Relaxed surfaces of Ti3Cu3O (Fd-3m)

Miller indices refer to the conventional cell with roughly a = 11.2 Å. A slab's termination, or an adsorbate's site, needn't be the most stable one. Unless it was free, the lattice is the bulk crystal's, which may come from another functional.

A (111) slab (24 Cu, 8 O and 24 Ti atoms), relaxed in RPBE with the first 28 atoms held:
56
Lattice="8.0313 0 0 -4.0157 6.9553 0 0 0 26.3052" pbc="T T F"
Ti -0.58 1.983 6.317
Ti 4.596 1.983 6.317
Cu 2.008 3.478 6.281
Ti 2.008 6.466 6.317
O -2.008 3.534 6.402
O -3.967 6.927 6.402
O -0.049 6.927 6.402
Ti 2.008 0.524 6.946
Ti -0.55 4.955 6.946
Ti 4.566 4.955 6.946
Cu 0.695 2.72 8.353
Cu 3.321 2.72 8.353
Cu 2.008 4.994 8.353
Ti 4.496 0.277 8.58
Ti 7.551 0.277 8.58
Ti 6.023 2.923 8.58
Cu -2.008 5.796 8.936
Cu 2.008 1.159 9.772
O 6.023 1.159 9.772
Cu 0 4.637 9.772
Cu 4.016 4.637 9.772
Cu 2.008 3.478 10.621
Ti -0.523 2.017 11.018
Ti 4.538 2.017 11.018
Ti 2.008 6.4 11.018
Cu -2.008 4.223 11.148
Cu -3.371 6.583 11.148
Cu -0.645 6.583 11.148
Ti 2.008 1.75 12.662
Ti 0.511 4.342 12.662
Ti 3.504 4.342 12.662
O 0 2.319 13.042
O 4.015 2.319 13.042
Cu -2.008 5.796 13.041
O 2.008 5.796 13.042
Ti 4.54 0.303 13.457
Ti 7.507 0.303 13.457
Ti 6.023 2.872 13.457
Cu 2.008 0.397 14.954
Cu -0.66 5.018 14.954
Cu 4.676 5.018 14.954
Ti 0.538 2.629 15.079
Ti 3.478 2.629 15.079
Ti 2.008 5.175 15.079
Cu 6.023 1.159 15.506
O 2.008 3.478 16.32
Cu -2.008 3.484 16.355
Cu -4.01 6.952 16.355
Cu -0.005 6.952 16.355
Cu -2.008 5.796 17.209
Ti 2.008 1.704 17.4
Ti 0.472 4.364 17.4
Ti 3.544 4.364 17.4
Cu -0.672 1.931 17.699
Cu 4.687 1.931 17.699
Cu 2.008 6.572 17.699

A (111) slab with O added as an adsorbate (24 Cu, 9 O and 24 Ti atoms), relaxed in RPBE with the first 28 atoms held:
57
Lattice="8.0313 0 0 -4.0157 6.9553 0 0 0 26.3052" pbc="T T F"
Cu -0.673 1.93 6.109
Cu 4.688 1.93 6.109
Cu 2.008 6.573 6.109
Ti 2.008 1.705 6.405
Ti 0.473 4.364 6.405
Ti 3.543 4.364 6.405
Cu -2.008 5.796 6.595
Cu -2.008 3.484 7.452
O 2.008 3.478 7.485
Cu -4.01 6.952 7.452
Cu -0.005 6.952 7.452
Cu 6.023 1.159 8.306
Ti 0.536 2.628 8.723
Ti 3.479 2.628 8.723
Ti 2.008 5.177 8.723
Cu 2.008 0.4 8.852
Cu -0.658 5.017 8.852
Cu 4.673 5.017 8.852
Ti 4.538 0.302 10.362
Ti 7.509 0.302 10.362
Ti 6.023 2.874 10.362
O 0 2.318 10.755
O 4.016 2.318 10.755
Cu -2.008 5.796 10.755
O 2.008 5.796 10.755
Ti 2.008 1.763 11.148
Ti 0.523 4.335 11.148
Ti 3.493 4.335 11.148
Cu -2.008 4.222 12.661
Cu -3.371 6.583 12.661
Cu -0.645 6.583 12.661
Ti -0.522 2.017 12.791
Ti 4.538 2.017 12.791
Ti 2.008 6.399 12.791
Cu 2.008 3.478 13.176
Cu 2.008 1.173 14.032
Cu 0.012 4.63 14.032
Cu 4.004 4.63 14.032
O 6.023 1.159 14.054
Cu -2.008 5.796 14.848
Ti 4.511 0.286 15.249
Ti 7.536 0.286 15.249
Ti 6.023 2.905 15.249
Cu 0.685 2.714 15.456
Cu 3.331 2.714 15.456
Cu 2.008 5.005 15.457
Ti 2.008 0.541 16.832
Ti -0.535 4.946 16.832
Ti 4.551 4.946 16.832
O -2.008 3.589 17.359
O -3.92 6.9 17.359
O -0.096 6.9 17.359
Cu 2.008 3.476 17.512
Ti -0.562 1.994 17.573
Ti 4.578 1.994 17.573
Ti 2.008 6.446 17.572
O 6.023 1.16 18.61

A (111) slab with O added as an adsorbate (24 Cu, 9 O and 24 Ti atoms), relaxed in RPBE with the first 28 atoms held:
57
Lattice="8.0313 0 0 -4.0157 6.9553 0 0 0 26.3052" pbc="T T F"
Ti -0.58 1.983 6.317
Ti 4.596 1.983 6.317
Cu 2.008 3.478 6.281
Ti 2.008 6.466 6.317
O -2.008 3.534 6.402
O -3.967 6.927 6.402
O -0.049 6.927 6.402
Ti 2.008 0.524 6.946
Ti -0.55 4.955 6.946
Ti 4.566 4.955 6.946
Cu 0.695 2.72 8.353
Cu 3.321 2.72 8.353
Cu 2.008 4.994 8.353
Ti 4.496 0.277 8.58
Ti 7.551 0.277 8.58
Ti 6.023 2.923 8.58
Cu -2.008 5.796 8.936
Cu 2.008 1.159 9.772
O 6.023 1.159 9.772
Cu 0 4.637 9.772
Cu 4.016 4.637 9.772
Cu 2.008 3.478 10.621
Ti -0.523 2.017 11.018
Ti 4.538 2.017 11.018
Ti 2.008 6.4 11.018
Cu -2.008 4.223 11.148
Cu -3.371 6.583 11.148
Cu -0.645 6.583 11.148
Ti 2.008 1.76 12.678
Ti 0.52 4.337 12.678
Ti 3.496 4.337 12.678
O 0.002 2.32 13.044
O 4.014 2.32 13.044
Cu -2.008 5.796 13.049
O 2.008 5.794 13.044
Ti 4.533 0.299 13.444
Ti 7.514 0.299 13.444
Ti 6.023 2.88 13.444
Cu 2.008 0.399 14.968
Cu -0.658 5.017 14.968
Cu 4.674 5.017 14.968
Ti 0.498 2.606 15.101
Ti 3.517 2.606 15.101
Ti 2.008 5.221 15.101
Cu 6.023 1.159 15.457
O 2.008 3.478 16.184
Cu -2.008 3.503 16.36
Cu -3.994 6.943 16.36
Cu -0.022 6.943 16.36
Cu -2.008 5.796 17.258
Ti 2.008 1.783 17.497
Ti 0.541 4.325 17.497
Ti 3.475 4.325 17.497
Cu -0.709 1.909 17.636
Cu 4.725 1.909 17.636
Cu 2.008 6.615 17.636
O 2.008 3.478 18.556

A (111) slab with O2H added as an adsorbate (24 Cu, 1 H, 10 O and 24 Ti atoms), relaxed in RPBE with the first 28 atoms held:
59
Lattice="8.0313 0 0 -4.0157 6.9553 0 0 0 26.3052" pbc="T T F"
Cu -0.673 1.93 6.109
Cu 4.688 1.93 6.109
Cu 2.008 6.573 6.109
Ti 2.008 1.705 6.405
Ti 0.473 4.364 6.405
Ti 3.543 4.364 6.405
Cu -2.008 5.796 6.595
Cu -2.008 3.484 7.452
O 2.008 3.478 7.485
Cu -4.01 6.952 7.452
Cu -0.005 6.952 7.452
Cu 6.023 1.159 8.306
Ti 0.536 2.628 8.723
Ti 3.479 2.628 8.723
Ti 2.008 5.177 8.723
Cu 2.008 0.4 8.852
Cu -0.658 5.017 8.852
Cu 4.673 5.017 8.852
Ti 4.538 0.302 10.362
Ti 7.509 0.302 10.362
Ti 6.023 2.874 10.362
O 0 2.318 10.755
O 4.016 2.318 10.755
Cu -2.008 5.796 10.755
O 2.008 5.796 10.755
Ti 2.008 1.763 11.148
Ti 0.523 4.335 11.148
Ti 3.493 4.335 11.148
Cu -2.01 4.225 12.663
Cu -3.37 6.582 12.658
Cu -0.645 6.582 12.658
Ti -0.512 2.015 12.793
Ti 4.534 2.015 12.792
Ti 2.008 6.394 12.785
Cu 2.007 3.476 13.189
Cu 2.009 1.163 14.04
O 6.025 1.156 14.032
Cu 0.031 4.652 14.041
Cu 3.978 4.656 14.042
Cu -2.012 5.785 14.845
Ti 4.536 0.269 15.247
Ti 6.026 2.938 15.203
Ti 7.509 0.266 15.252
Cu 0.682 2.711 15.434
Cu 3.346 2.708 15.429
Cu 2.001 5.006 15.582
Ti 1.995 0.535 16.822
Ti 4.567 4.941 16.836
Ti -0.554 4.961 16.831
O -0.07 6.935 17.333
O -2.005 3.524 17.384
O -3.988 6.924 17.355
Ti 4.621 1.944 17.491
Ti -0.601 1.964 17.474
Cu 2.03 3.323 17.5
Ti 1.996 6.44 17.881
O 1.223 6.2 19.633
O 2.671 6.035 19.964
H 2.854 6.875 20.434

A (111) slab with O2H added as an adsorbate (24 Cu, 1 H, 10 O and 24 Ti atoms), relaxed in RPBE with the first 28 atoms held:
59
Lattice="8.0313 0 0 -4.0157 6.9553 0 0 0 26.3052" pbc="T T F"
Ti -0.58 1.983 6.317
Ti 4.596 1.983 6.317
Cu 2.008 3.478 6.281
Ti 2.008 6.466 6.317
O -2.008 3.534 6.402
O -3.967 6.927 6.402
O -0.049 6.927 6.402
Ti 2.008 0.524 6.946
Ti -0.55 4.955 6.946
Ti 4.566 4.955 6.946
Cu 0.695 2.72 8.353
Cu 3.321 2.72 8.353
Cu 2.008 4.994 8.353
Ti 4.496 0.277 8.58
Ti 7.551 0.277 8.58
Ti 6.023 2.923 8.58
Cu -2.008 5.796 8.936
Cu 2.008 1.159 9.772
O 6.023 1.159 9.772
Cu 0 4.637 9.772
Cu 4.016 4.637 9.772
Cu 2.008 3.478 10.621
Ti -0.523 2.017 11.018
Ti 4.538 2.017 11.018
Ti 2.008 6.4 11.018
Cu -2.008 4.223 11.148
Cu -3.371 6.583 11.148
Cu -0.645 6.583 11.148
Ti 2.006 1.756 12.667
Ti 0.523 4.335 12.681
Ti 3.498 4.341 12.667
O 4.012 2.32 13.04
Cu -2.004 5.794 13.037
O 0.002 2.316 13.054
O 2.011 5.796 13.054
Ti 4.541 0.303 13.437
Ti 6.024 2.871 13.437
Ti 7.516 0.297 13.461
Cu 2.003 0.404 14.939
Cu 4.667 5.019 14.939
Cu -0.67 5.024 14.959
Ti 0.51 2.638 15.114
Ti 3.463 2.637 15.083
Ti 1.987 5.194 15.113
Cu 6.026 1.157 15.482
Cu 4.016 0.005 16.321
O 1.962 3.504 16.348
Cu 6.019 3.474 16.32
Cu -3.991 6.941 16.344
Cu -1.984 5.782 17.159
Ti 2.014 1.686 17.354
Ti 3.562 4.368 17.354
Cu -0.692 1.902 17.648
Cu 2.022 6.603 17.648
Cu 4.679 1.935 17.681
Ti 0.503 4.346 17.707
O 0.503 4.341 19.508
O 1.151 3.962 20.748
H 0.506 4.322 21.393

A (111) slab with OH added as an adsorbate (24 Cu, 1 H, 9 O and 24 Ti atoms), relaxed in RPBE with the first 28 atoms held:
58
Lattice="8.0313 0 0 -4.0157 6.9553 0 0 0 26.3052" pbc="T T F"
Cu -0.673 1.93 6.109
Cu 4.688 1.93 6.109
Cu 2.008 6.573 6.109
Ti 2.008 1.705 6.405
Ti 0.473 4.364 6.405
Ti 3.543 4.364 6.405
Cu -2.008 5.796 6.595
Cu -2.008 3.484 7.452
O 2.008 3.478 7.485
Cu -4.01 6.952 7.452
Cu -0.005 6.952 7.452
Cu 6.023 1.159 8.306
Ti 0.536 2.628 8.723
Ti 3.479 2.628 8.723
Ti 2.008 5.177 8.723
Cu 2.008 0.4 8.852
Cu -0.658 5.017 8.852
Cu 4.673 5.017 8.852
Ti 4.538 0.302 10.362
Ti 7.509 0.302 10.362
Ti 6.023 2.874 10.362
O 0 2.318 10.755
O 4.016 2.318 10.755
Cu -2.008 5.796 10.755
O 2.008 5.796 10.755
Ti 2.008 1.763 11.148
Ti 0.523 4.335 11.148
Ti 3.493 4.335 11.148
Cu -2.008 4.226 12.663
Cu -3.369 6.583 12.657
Cu -0.646 6.583 12.657
Ti -0.518 2.016 12.791
Ti 4.534 2.016 12.791
Ti 2.008 6.392 12.787
Cu 2.008 3.476 13.189
Cu 2.008 1.165 14.04
O 6.023 1.154 14.032
Cu 0.029 4.649 14.039
Cu 3.986 4.649 14.039
Cu -2.008 5.787 14.853
Ti 4.515 0.272 15.235
Ti 7.532 0.272 15.235
Ti 6.023 2.927 15.212
Cu 0.682 2.715 15.44
Cu 3.334 2.715 15.44
Cu 2.008 5.017 15.561
Ti 2.008 0.533 16.838
Ti -0.546 4.954 16.835
Ti 4.562 4.954 16.835
O -2.008 3.527 17.387
O -3.972 6.929 17.365
O -0.044 6.929 17.365
Ti -0.596 1.963 17.485
Ti 4.612 1.963 17.485
Cu 2.008 3.354 17.51
Ti 2.008 6.44 17.83
O 2.008 6.158 19.656
H 2.008 5.409 20.267

A (111) slab with S added as an adsorbate (24 Cu, 8 O, 1 S and 24 Ti atoms), relaxed in RPBE with the first 28 atoms held:
57
Lattice="8.0313 0 0 -4.0157 6.9553 0 0 0 26.3052" pbc="T T F"
Ti -0.58 1.983 6.317
Ti 4.596 1.983 6.317
Cu 2.008 3.478 6.281
Ti 2.008 6.466 6.317
O -2.008 3.534 6.402
O -3.967 6.927 6.402
O -0.049 6.927 6.402
Ti 2.008 0.524 6.946
Ti -0.55 4.955 6.946
Ti 4.566 4.955 6.946
Cu 0.695 2.72 8.353
Cu 3.321 2.72 8.353
Cu 2.008 4.994 8.353
Ti 4.496 0.277 8.58
Ti 7.551 0.277 8.58
Ti 6.023 2.923 8.58
Cu -2.008 5.796 8.936
Cu 2.008 1.159 9.772
O 6.023 1.159 9.772
Cu 0 4.637 9.772
Cu 4.016 4.637 9.772
Cu 2.008 3.478 10.621
Ti -0.523 2.017 11.018
Ti 4.538 2.017 11.018
Ti 2.008 6.4 11.018
Cu -2.008 4.223 11.148
Cu -3.371 6.583 11.148
Cu -0.645 6.583 11.148
Ti 2.008 1.761 12.665
Ti 0.52 4.337 12.664
Ti 3.495 4.336 12.665
Cu -2.008 5.796 13.04
O 0.004 2.321 13.051
O 4.012 2.321 13.051
O 2.008 5.791 13.051
Ti 7.512 0.3 13.45
Ti 4.535 0.3 13.45
Ti 6.024 2.878 13.45
Cu 2.008 0.399 14.952
Cu -0.659 5.017 14.951
Cu 4.674 5.017 14.952
Ti 0.522 2.62 15.101
Ti 3.495 2.619 15.103
Ti 2.008 5.194 15.101
Cu 6.025 1.158 15.465
Cu -2.007 3.494 16.344
O 2.008 3.478 16.298
Cu -4 6.946 16.346
Cu -0.014 6.947 16.344
Cu -2.007 5.795 17.209
Ti 2.008 1.681 17.452
Ti 0.453 4.375 17.452
Ti 3.564 4.376 17.452
Cu -0.707 1.91 17.643
Cu 4.723 1.91 17.642
Cu 2.008 6.612 17.643
S 2.009 3.477 19.144

A (111) slab with S added as an adsorbate (24 Cu, 8 O, 1 S and 24 Ti atoms), relaxed in RPBE with the first 28 atoms held:
57
Lattice="8.0313 0 0 -4.0157 6.9553 0 0 0 26.3052" pbc="T T F"
Cu -0.673 1.93 6.109
Cu 4.688 1.93 6.109
Cu 2.008 6.573 6.109
Ti 2.008 1.705 6.405
Ti 0.473 4.364 6.405
Ti 3.543 4.364 6.405
Cu -2.008 5.796 6.595
Cu -2.008 3.484 7.452
O 2.008 3.478 7.485
Cu -4.01 6.952 7.452
Cu -0.005 6.952 7.452
Cu 6.023 1.159 8.306
Ti 0.536 2.628 8.723
Ti 3.479 2.628 8.723
Ti 2.008 5.177 8.723
Cu 2.008 0.4 8.852
Cu -0.658 5.017 8.852
Cu 4.673 5.017 8.852
Ti 4.538 0.302 10.362
Ti 7.509 0.302 10.362
Ti 6.023 2.874 10.362
O 0 2.318 10.755
O 4.016 2.318 10.755
Cu -2.008 5.796 10.755
O 2.008 5.796 10.755
Ti 2.008 1.763 11.148
Ti 0.523 4.335 11.148
Ti 3.493 4.335 11.148
Cu -2.008 4.221 12.659
Cu -3.372 6.584 12.659
Cu -0.643 6.584 12.659
Ti -0.524 2.016 12.79
Ti 4.541 2.016 12.79
Ti 2.008 6.402 12.789
Cu 2.008 3.478 13.189
Cu 2.008 1.171 14.031
Cu 0.011 4.631 14.031
Cu 4.005 4.631 14.032
O 6.023 1.159 14.051
Cu -2.008 5.796 14.84
Ti 4.514 0.288 15.252
Ti 7.531 0.29 15.254
Ti 6.024 2.899 15.256
Cu 0.679 2.71 15.463
Cu 3.337 2.711 15.463
Cu 2.008 5.013 15.463
Ti 2.008 0.547 16.821
Ti -0.53 4.945 16.821
Ti 4.548 4.944 16.82
O -2.007 3.577 17.338
O -3.93 6.907 17.338
O -0.085 6.907 17.337
Cu 2.008 3.478 17.505
Ti -0.555 2 17.63
Ti 4.574 1.996 17.627
Ti 2.01 6.443 17.626
S 6.025 1.161 19.395

A (111) slab with S added as an adsorbate (24 Cu, 8 O, 1 S and 24 Ti atoms), relaxed in RPBE with the first 28 atoms held:
57
Lattice="8.0313 0 0 -4.0157 6.9553 0 0 0 26.3052" pbc="T T F"
Ti -0.58 1.983 6.317
Ti 4.596 1.983 6.317
Cu 2.008 3.478 6.281
Ti 2.008 6.466 6.317
O -2.008 3.534 6.402
O -3.967 6.927 6.402
O -0.049 6.927 6.402
Ti 2.008 0.524 6.946
Ti -0.55 4.955 6.946
Ti 4.566 4.955 6.946
Cu 0.695 2.72 8.353
Cu 3.321 2.72 8.353
Cu 2.008 4.994 8.353
Ti 4.496 0.277 8.58
Ti 7.551 0.277 8.58
Ti 6.023 2.923 8.58
Cu -2.008 5.796 8.936
Cu 2.008 1.159 9.772
O 6.023 1.159 9.772
Cu 0 4.637 9.772
Cu 4.016 4.637 9.772
Cu 2.008 3.478 10.621
Ti -0.523 2.017 11.018
Ti 4.538 2.017 11.018
Ti 2.008 6.4 11.018
Cu -2.008 4.223 11.148
Cu -3.371 6.583 11.148
Cu -0.645 6.583 11.148
Ti 2.013 1.748 12.648
Ti 0.512 4.347 12.648
Ti 3.492 4.335 12.68
O 0.002 2.319 13.036
Cu -2.011 5.794 13.038
O 4.012 2.322 13.055
O 2.009 5.792 13.055
Ti 7.506 0.302 13.446
Ti 6.022 2.872 13.446
Ti 4.542 0.304 13.467
Cu 2.01 0.403 14.939
Cu -0.654 5.017 14.939
Ti 0.554 2.638 15.044
Cu 4.686 5.024 14.963
Ti 3.477 2.625 15.103
Ti 2.004 5.176 15.103
Cu 6.04 1.169 15.519
Cu -0.004 6.953 16.325
Cu 0.026 0.041 16.354
Cu -1.959 3.48 16.354
O 1.981 3.462 16.358
Cu -1.994 5.804 17.172
Ti 3.599 4.396 17.348
Ti 1.983 1.693 17.495
Ti 0.45 4.349 17.495
Cu 4.656 1.939 17.648
Cu 1.999 6.541 17.648
Cu -0.8 1.857 17.842
S 0.835 2.8 19.237

A (111) slab with CO2H added as an adsorbate (1 C, 24 Cu, 1 H, 10 O and 24 Ti atoms), relaxed in RPBE with the first 28 atoms held:
60
Lattice="8.0313 0 0 -4.0157 6.9553 0 0 0 26.3052" pbc="T T F"
Cu -0.673 1.93 6.109
Cu 4.688 1.93 6.109
Cu 2.008 6.573 6.109
Ti 2.008 1.705 6.405
Ti 0.473 4.364 6.405
Ti 3.543 4.364 6.405
Cu -2.008 5.796 6.595
Cu -2.008 3.484 7.452
O 2.008 3.478 7.485
Cu -4.01 6.952 7.452
Cu -0.005 6.952 7.452
Cu 6.023 1.159 8.306
Ti 0.536 2.628 8.723
Ti 3.479 2.628 8.723
Ti 2.008 5.177 8.723
Cu 2.008 0.4 8.852
Cu -0.658 5.017 8.852
Cu 4.673 5.017 8.852
Ti 4.538 0.302 10.362
Ti 7.509 0.302 10.362
Ti 6.023 2.874 10.362
O 0 2.318 10.755
O 4.016 2.318 10.755
Cu -2.008 5.796 10.755
O 2.008 5.796 10.755
Ti 2.008 1.763 11.148
Ti 0.523 4.335 11.148
Ti 3.493 4.335 11.148
Cu -2.006 4.222 12.662
Cu -3.372 6.584 12.66
Cu -0.642 6.583 12.656
Ti -0.525 2.014 12.787
Ti 4.536 2.018 12.792
Ti 2.01 6.394 12.79
Cu 2.01 3.478 13.189
Cu 2.009 1.171 14.033
O 6.019 1.156 14.043
Cu 0.018 4.636 14.035
Cu 4.002 4.636 14.037
Cu -2.005 5.796 14.841
Ti 4.502 0.276 15.229
Ti 6.035 2.9 15.244
Ti 7.524 0.295 15.254
Cu 0.673 2.706 15.449
Cu 3.349 2.706 15.464
Cu 2.012 5.017 15.491
Ti 2.018 0.551 16.819
Ti 4.559 4.948 16.811
Ti -0.532 4.951 16.822
O -3.936 6.922 17.333
O -1.996 3.566 17.357
O -0.055 6.916 17.365
Cu 1.992 3.443 17.485
Ti 4.619 1.98 17.596
Ti -0.562 2 17.67
Ti 2.009 6.47 17.704
C 6.257 1.214 19.221
O 2.197 6.898 19.614
O 5.07 1.966 19.719
H 4.567 1.354 20.299

A (111) slab with CO2H added as an adsorbate (1 C, 24 Cu, 1 H, 10 O and 24 Ti atoms), relaxed in RPBE with the first 28 atoms held:
60
Lattice="8.0313 0 0 -4.0157 6.9553 0 0 0 26.3052" pbc="T T F"
Ti -0.58 1.983 6.317
Ti 4.596 1.983 6.317
Cu 2.008 3.478 6.281
Ti 2.008 6.466 6.317
O -2.008 3.534 6.402
O -3.967 6.927 6.402
O -0.049 6.927 6.402
Ti 2.008 0.524 6.946
Ti -0.55 4.955 6.946
Ti 4.566 4.955 6.946
Cu 0.695 2.72 8.353
Cu 3.321 2.72 8.353
Cu 2.008 4.994 8.353
Ti 4.496 0.277 8.58
Ti 7.551 0.277 8.58
Ti 6.023 2.923 8.58
Cu -2.008 5.796 8.936
Cu 2.008 1.159 9.772
O 6.023 1.159 9.772
Cu 0 4.637 9.772
Cu 4.016 4.637 9.772
Cu 2.008 3.478 10.621
Ti -0.523 2.017 11.018
Ti 4.538 2.017 11.018
Ti 2.008 6.4 11.018
Cu -2.008 4.223 11.148
Cu -3.371 6.583 11.148
Cu -0.645 6.583 11.148
Ti 2.004 1.758 12.662
Ti 0.513 4.335 12.659
Ti 3.502 4.34 12.652
O 4.009 2.32 13.05
Cu -1.997 5.802 13.041
O 2.007 5.789 13.048
O 0.002 2.319 13.058
Ti 4.536 0.3 13.448
Ti 7.504 0.301 13.449
Ti 6.022 2.868 13.448
Cu 4.68 5.02 14.935
Cu 2.005 0.399 14.965
Cu -0.66 5.013 14.965
Ti 0.53 2.623 15.104
Ti 3.463 2.623 15.083
Ti 1.995 5.16 15.078
Cu 6.018 1.155 15.478
Cu -0.007 6.95 16.345
Cu -2.007 3.5 16.353
O 2.009 3.477 16.35
Cu -3.995 6.945 16.352
Cu -1.984 5.809 17.237
Ti 3.571 4.383 17.421
Ti 2.028 1.737 17.517
Ti 0.515 4.366 17.516
Cu -0.804 1.854 17.635
Cu 4.684 1.921 17.669
Cu 1.998 6.576 17.668
O 1.182 3.001 18.918
C 2.372 3.689 19.037
O 2.638 3.845 20.384
H 3.473 4.335 20.475

A (111) slab with CO2H added as an adsorbate (1 C, 24 Cu, 1 H, 10 O and 24 Ti atoms), relaxed in RPBE with the first 28 atoms held:
60
Lattice="8.0313 0 0 -4.0157 6.9553 0 0 0 26.3052" pbc="T T F"
Ti -0.58 1.983 6.317
Ti 4.596 1.983 6.317
Cu 2.008 3.478 6.281
Ti 2.008 6.466 6.317
O -2.008 3.534 6.402
O -3.967 6.927 6.402
O -0.049 6.927 6.402
Ti 2.008 0.524 6.946
Ti -0.55 4.955 6.946
Ti 4.566 4.955 6.946
Cu 0.695 2.72 8.353
Cu 3.321 2.72 8.353
Cu 2.008 4.994 8.353
Ti 4.496 0.277 8.58
Ti 7.551 0.277 8.58
Ti 6.023 2.923 8.58
Cu -2.008 5.796 8.936
Cu 2.008 1.159 9.772
O 6.023 1.159 9.772
Cu 0 4.637 9.772
Cu 4.016 4.637 9.772
Cu 2.008 3.478 10.621
Ti -0.523 2.017 11.018
Ti 4.538 2.017 11.018
Ti 2.008 6.4 11.018
Cu -2.008 4.223 11.148
Cu -3.371 6.583 11.148
Cu -0.645 6.583 11.148
Ti 0.502 4.357 12.646
Ti 2.015 1.771 12.676
Ti 3.48 4.323 12.675
O 0.006 2.325 13.043
Cu -2.001 5.789 13.037
O 4.015 2.322 13.069
O 2.011 5.791 13.057
Ti 4.55 0.306 13.432
Ti 7.513 0.304 13.447
Ti 6.029 2.884 13.45
Cu 1.993 0.392 14.935
Cu 4.665 5.019 14.935
Cu -0.65 5.018 14.967
Ti 0.54 2.65 15.064
Ti 1.999 5.148 15.105
Ti 3.519 2.597 15.162
Cu 6.039 1.163 15.46
Cu 3.994 0.026 16.305
Cu -2.017 3.499 16.323
Cu 4.028 6.932 16.346
O 2.042 3.413 16.385
Cu -1.978 5.78 17.188
Ti 3.584 4.506 17.445
Ti 1.887 1.628 17.543
Ti 0.591 4.274 17.533
Cu -0.736 1.93 17.627
Cu 4.704 1.966 17.647
Cu 1.971 6.717 17.611
O 2.139 4.376 18.948
O 2.459 2.061 19.289
C 1.567 3.115 19.25
H 0.926 3.166 20.142

A (111) slab with CO2H added as an adsorbate (1 C, 24 Cu, 1 H, 10 O and 24 Ti atoms), relaxed in RPBE with the first 28 atoms held:
60
Lattice="8.0313 0 0 -4.0157 6.9553 0 0 0 26.3052" pbc="T T F"
Cu -0.673 1.93 6.109
Cu 4.688 1.93 6.109
Cu 2.008 6.573 6.109
Ti 2.008 1.705 6.405
Ti 0.473 4.364 6.405
Ti 3.543 4.364 6.405
Cu -2.008 5.796 6.595
Cu -2.008 3.484 7.452
O 2.008 3.478 7.485
Cu -4.01 6.952 7.452
Cu -0.005 6.952 7.452
Cu 6.023 1.159 8.306
Ti 0.536 2.628 8.723
Ti 3.479 2.628 8.723
Ti 2.008 5.177 8.723
Cu 2.008 0.4 8.852
Cu -0.658 5.017 8.852
Cu 4.673 5.017 8.852
Ti 4.538 0.302 10.362
Ti 7.509 0.302 10.362
Ti 6.023 2.874 10.362
O 0 2.318 10.755
O 4.016 2.318 10.755
Cu -2.008 5.796 10.755
O 2.008 5.796 10.755
Ti 2.008 1.763 11.148
Ti 0.523 4.335 11.148
Ti 3.493 4.335 11.148
Cu -2.005 4.222 12.657
Cu -3.368 6.582 12.656
Cu -0.644 6.581 12.657
Ti -0.515 2.012 12.789
Ti 4.532 2.02 12.795
Ti 2.015 6.395 12.789
Cu 2.009 3.477 13.188
Cu 1.993 1.168 14.034
O 6.025 1.158 14.036
Cu 0.019 4.626 14.036
Cu 4.001 4.646 14.034
Cu -2.004 5.794 14.85
Ti 4.501 0.258 15.21
Ti 6.043 2.929 15.21
Ti 7.516 0.297 15.269
Cu 3.34 2.709 15.419
Cu 0.68 2.706 15.494
Cu 2.012 5.013 15.494
Ti 2.011 0.53 16.83
Ti -0.542 4.949 16.829
Ti 4.562 4.948 16.83
Ti 4.646 1.954 17.436
O -2 3.539 17.374
O -3.946 6.915 17.38
O -0.05 6.917 17.374
Cu 2.072 3.44 17.488
Ti -0.588 1.965 17.669
Ti 2.019 6.481 17.669
O -0.755 1.743 19.753
O 2.128 6.736 19.753
C 6.785 0.719 20.329
H 6.918 0.642 21.425

A (111) slab with N added as an adsorbate (24 Cu, 1 N, 8 O and 24 Ti atoms), relaxed in RPBE with the first 28 atoms held:
57
Lattice="8.0313 0 0 -4.0157 6.9553 0 0 0 26.3052" pbc="T T F"
Cu -0.673 1.93 6.109
Cu 4.688 1.93 6.109
Cu 2.008 6.573 6.109
Ti 2.008 1.705 6.405
Ti 0.473 4.364 6.405
Ti 3.543 4.364 6.405
Cu -2.008 5.796 6.595
Cu -2.008 3.484 7.452
O 2.008 3.478 7.485
Cu -4.01 6.952 7.452
Cu -0.005 6.952 7.452
Cu 6.023 1.159 8.306
Ti 0.536 2.628 8.723
Ti 3.479 2.628 8.723
Ti 2.008 5.177 8.723
Cu 2.008 0.4 8.852
Cu -0.658 5.017 8.852
Cu 4.673 5.017 8.852
Ti 4.538 0.302 10.362
Ti 7.509 0.302 10.362
Ti 6.023 2.874 10.362
O 0 2.318 10.755
O 4.016 2.318 10.755
Cu -2.008 5.796 10.755
O 2.008 5.796 10.755
Ti 2.008 1.763 11.148
Ti 0.523 4.335 11.148
Ti 3.493 4.335 11.148
Cu -2.008 4.22 12.66
Cu -3.372 6.584 12.66
Cu -0.643 6.584 12.66
Ti -0.519 2.019 12.793
Ti 4.535 2.019 12.793
Ti 2.008 6.396 12.793
Cu 2.008 3.478 13.183
Cu 2.008 1.177 14.033
O 6.023 1.159 14.046
Cu 0.016 4.628 14.033
Cu 4 4.628 14.033
Cu -2.008 5.796 14.823
Ti 4.515 0.288 15.243
Ti 7.532 0.288 15.243
Ti 6.023 2.901 15.243
Cu 0.675 2.708 15.468
Cu 3.34 2.708 15.468
Cu 2.008 5.016 15.468
Ti 2.008 0.541 16.799
Ti -0.536 4.946 16.799
Ti 4.552 4.946 16.799
O -2.008 3.588 17.317
O -3.92 6.9 17.316
O -0.096 6.9 17.316
Cu 2.008 3.475 17.513
Ti -0.581 1.983 17.641
Ti 4.597 1.983 17.641
Ti 2.008 6.467 17.642
N 6.023 1.16 18.626
